Relaxed structures from a DFT study of these cases:
- Ga in place of one Pt atom in the top plane of the Pt(111) surface
- Ga in place of one Pt atom 2.3 Å below the Pt(111) surface
- Ga in place of one Pt atom 4.6 Å below the Pt(111) surface

They can include metastable forms, forms that only their symmetry keeps from distorting, and reference structures, such as a clean host or a free molecule. Many lattices were held, and may come from another functional. Learned potentials proposed many of the starting structures, and made any amorphous part.

A slab (1 Ga and 41 Pt atoms), relaxed in rev-vdW-DF2 with the first 14 atoms held:
42
Lattice="7.3901 0 0 -3.695 6.4 0 0 0 24.9" pbc="T T F"
Pt 4.223 0.61 5.5
Pt -0.528 1.524 5.5
Pt 2.111 2.438 5.5
Pt 4.751 3.352 5.5
Pt 0 4.267 5.5
Pt 2.639 5.181 5.5
Pt -2.112 6.095 5.5
Pt 5.807 0.305 7.781
Pt 1.056 1.219 7.781
Pt 3.695 2.133 7.781
Pt -1.056 3.048 7.781
Pt 1.584 3.962 7.781
Pt 4.223 4.876 7.781
Pt -0.528 5.79 7.781
Pt 7.383 0 10.046
Pt 2.643 0.908 10.046
Pt 0.532 2.749 10.046
Pt 5.275 1.828 10.058
Pt 3.17 3.66 10.058
Pt -1.581 4.568 10.058
Pt 1.056 5.485 10.063
Pt 4.224 0.606 12.343
Pt -0.527 1.525 12.309
Pt 2.113 2.436 12.309
Pt 4.751 3.352 12.333
Pt 0.004 4.269 12.344
Pt 2.636 5.182 12.343
Pt -2.113 6.095 12.309
Pt 5.8 0.294 14.634
Pt 1.056 1.219 14.579
Pt 3.688 2.141 14.601
Pt -1.058 3.037 14.601
Pt 1.578 3.972 14.636
Pt 4.234 4.879 14.601
Pt -0.516 5.79 14.635
Pt 2.653 0.927 16.898
Pt 5.282 1.813 16.904
Pt 0.51 2.748 16.899
Pt 3.153 3.661 16.904
Pt -1.572 4.581 16.904
Ga 1.056 5.485 16.904
Pt 3.699 6.381 16.897

A slab (1 Ga and 41 Pt atoms), relaxed in rev-vdW-DF2 with the first 14 atoms held:
42
Lattice="7.3901 0 0 -3.695 6.4 0 0 0 24.9" pbc="T T F"
Pt 4.223 0.61 5.5
Pt -0.528 1.524 5.5
Pt 2.111 2.438 5.5
Pt 4.751 3.352 5.5
Pt 0 4.267 5.5
Pt 2.639 5.181 5.5
Pt -2.112 6.095 5.5
Pt 5.807 0.305 7.781
Pt 1.056 1.219 7.781
Pt 3.695 2.133 7.781
Pt -1.056 3.048 7.781
Pt 1.584 3.962 7.781
Pt 4.223 4.876 7.781
Pt -0.528 5.79 7.781
Pt 2.642 0.914 10.047
Pt 5.276 1.828 10.047
Pt 0.527 2.744 10.048
Pt 1.056 5.49 10.047
Pt 0.003 -0.001 10.069
Pt 3.167 3.662 10.07
Pt -1.587 4.571 10.07
Pt 4.221 0.612 12.326
Pt -0.541 1.544 12.315
Pt 2.099 2.423 12.314
Pt 0.018 4.269 12.314
Pt 4.729 3.375 12.356
Pt 2.665 5.191 12.357
Pt -2.121 6.071 12.355
Pt 5.834 0.326 14.584
Pt 1.067 1.184 14.573
Pt 3.66 2.155 14.584
Pt -1.1 3.057 14.574
Pt 1.604 3.996 14.574
Pt -0.533 5.757 14.584
Ga 4.22 4.879 14.698
Pt 0.523 2.745 16.83
Pt 2.638 0.912 16.879
Pt 5.267 1.831 16.879
Pt 3.167 3.676 16.873
Pt -1.605 4.57 16.874
Pt 1.053 5.493 16.879
Pt -3.689 6.391 16.873

A slab (1 Ga and 41 Pt atoms), relaxed in rev-vdW-DF2 with the first 14 atoms held:
42
Lattice="7.3901 0 0 -3.695 6.4 0 0 0 24.9" pbc="T T F"
Pt 4.223 0.61 5.5
Pt -0.528 1.524 5.5
Pt 2.111 2.438 5.5
Pt 4.751 3.352 5.5
Pt 0 4.267 5.5
Pt 2.639 5.181 5.5
Pt -2.112 6.095 5.5
Pt 5.807 0.305 7.781
Pt 1.056 1.219 7.781
Pt 3.695 2.133 7.781
Pt -1.056 3.048 7.781
Pt 1.584 3.962 7.781
Pt 4.223 4.876 7.781
Pt -0.528 5.79 7.781
Pt 7.383 0.012 10.048
Pt 2.633 0.903 10.049
Pt 0.541 2.744 10.048
Pt 5.266 1.849 10.074
Pt 3.19 3.658 10.073
Pt -1.595 4.551 10.074
Pt 1.056 5.486 10.065
Pt 4.21 0.636 12.312
Pt -0.556 1.521 12.306
Pt 2.122 2.464 12.306
Ga 4.75 3.352 12.339
Pt -0.017 4.244 12.311
Pt 2.667 5.178 12.31
Pt -2.096 6.073 12.306
Pt 3.694 2.146 14.543
Pt -1.069 3.044 14.541
Pt 4.231 4.869 14.542
Pt 5.814 0.29 14.576
Pt 1.054 1.22 14.566
Pt 1.564 3.964 14.575
Pt -0.522 5.807 14.576
Pt 5.274 1.835 16.848
Pt 3.169 3.66 16.849
Pt -1.589 4.571 16.849
Pt -0.007 0.019 16.888
Pt 2.625 0.905 16.889
Pt 0.541 2.743 16.888
Pt 1.053 5.488 16.881
